Relaxed structures: Sc3Sb2Te

A uniaxial stress strained Sc3Sb2Te along [1-100]. Positive strain is tensile. Indices refer to the conventional cell of the ordered crystal (P63/mmc). The atoms and the rest of the lattice relaxed, so that the only stress is the imposed one.

Sc3Sb2Te (P63/mmc), relaxed in PBEsol (VASP):
{"group": "P6_3/mmc", "cell": {"a": 4.118, "c": 20.077}, "sites": [["Sb", "4f", "1/3", "2/3", 0.5822], ["Sc", "2a", 0, 0, 0], ["Sc", "4f", "1/3", "2/3", 0.1605], ["Te", "2b", 0, 0, 0.25]]}

Sc3Sb2Te (P63/mmc), -1% uniaxial strain along [1-100], relaxed in r2SCAN (VASP):
{"group": "Cmcm", "cell": {"a": 4.183, "b": 7.157, "c": 20.46}, "sites": [["Sb", "8f", 0, 0.3344, 0.0824], ["Sc", "4a", 0, 0, 0], ["Sc", "8f", 0, 0.3309, 0.6601], ["Te", "4c", 0, 0.0031, 0.25]]}

Sc3Sb2Te (P63/mmc), -1% uniaxial strain along [1-100], relaxed in PBEsol (VASP):
{"group": "Cmcm", "cell": {"a": 4.128, "b": 7.061, "c": 20.155}, "sites": [["Sb", "8f", 0, 0.3347, 0.0822], ["Sc", "4a", 0, 0, 0], ["Sc", "8f", 0, 0.3305, 0.6607], ["Te", "4c", 0, 0.0039, 0.25]]}

Sc3Sb2Te (P63/mmc), +1% uniaxial strain along [1-100], relaxed in r2SCAN (VASP):
{"group": "Cmcm", "cell": {"a": 4.164, "b": 7.301, "c": 20.32}, "sites": [["Sb", "8f", 0, 0.3323, 0.5824], ["Sc", "4a", 0, 0, 0], ["Sc", "8f", 0, 0.3356, 0.1599], ["Te", "4c", 0, 0.0028, 0.25]]}

Sc3Sb2Te (P63/mmc), +1% uniaxial strain along [1-100], relaxed in PBEsol (VASP):
{"group": "Cmcm", "cell": {"a": 4.109, "b": 7.204, "c": 20.0}, "sites": [["Sb", "8f", 0, 0.3321, 0.5822], ["Sc", "4a", 0, 0, 0], ["Sc", "8f", 0, 0.3359, 0.1604], ["Te", "4c", 0, 0.0035, 0.25]]}

Sc3Sb2Te (P63/mmc), +2% uniaxial strain along [1-100], relaxed in r2SCAN (VASP):
{"group": "Cmcm", "cell": {"a": 4.155, "b": 7.374, "c": 20.252}, "sites": [["Sb", "8f", 0, 0.3315, 0.5824], ["Sc", "4a", 0, 0, 0], ["Sc", "8f", 0, 0.3376, 0.1598], ["Te", "4c", 0, 0.0053, 0.25]]}

Sc3Sb2Te (P63/mmc), +2% uniaxial strain along [1-100], relaxed in PBEsol (VASP):
{"group": "Cmcm", "cell": {"a": 4.099, "b": 7.275, "c": 19.925}, "sites": [["Sb", "8f", 0, 0.331, 0.5822], ["Sc", "4a", 0, 0, 0], ["Sc", "8f", 0, 0.3383, 0.1603], ["Te", "4c", 0, 0.0069, 0.25]]}

Sc3Sb2Te (P63/mmc), +2% uniaxial strain along [1-100], other dimensions held, relaxed in r2SCAN (VASP):
{"group": "Cmcm", "cell": {"a": 4.174, "b": 7.374, "c": 20.388}, "sites": [["Sb", "8f", 0, 0.3318, 0.5825], ["Sc", "4a", 0, 0, 0], ["Sc", "8f", 0, 0.3368, 0.1597], ["Te", "4c", 0, 0.0042, 0.25]]}

Sc3Sb2Te (P63/mmc), +2% uniaxial strain along [1-100], other dimensions held, relaxed in PBEsol (VASP):
{"group": "Cmcm", "cell": {"a": 4.118, "b": 7.275, "c": 20.077}, "sites": [["Sb", "8f", 0, 0.3315, 0.5822], ["Sc", "4a", 0, 0, 0], ["Sc", "8f", 0, 0.3373, 0.1602], ["Te", "4c", 0, 0.0054, 0.25]]}
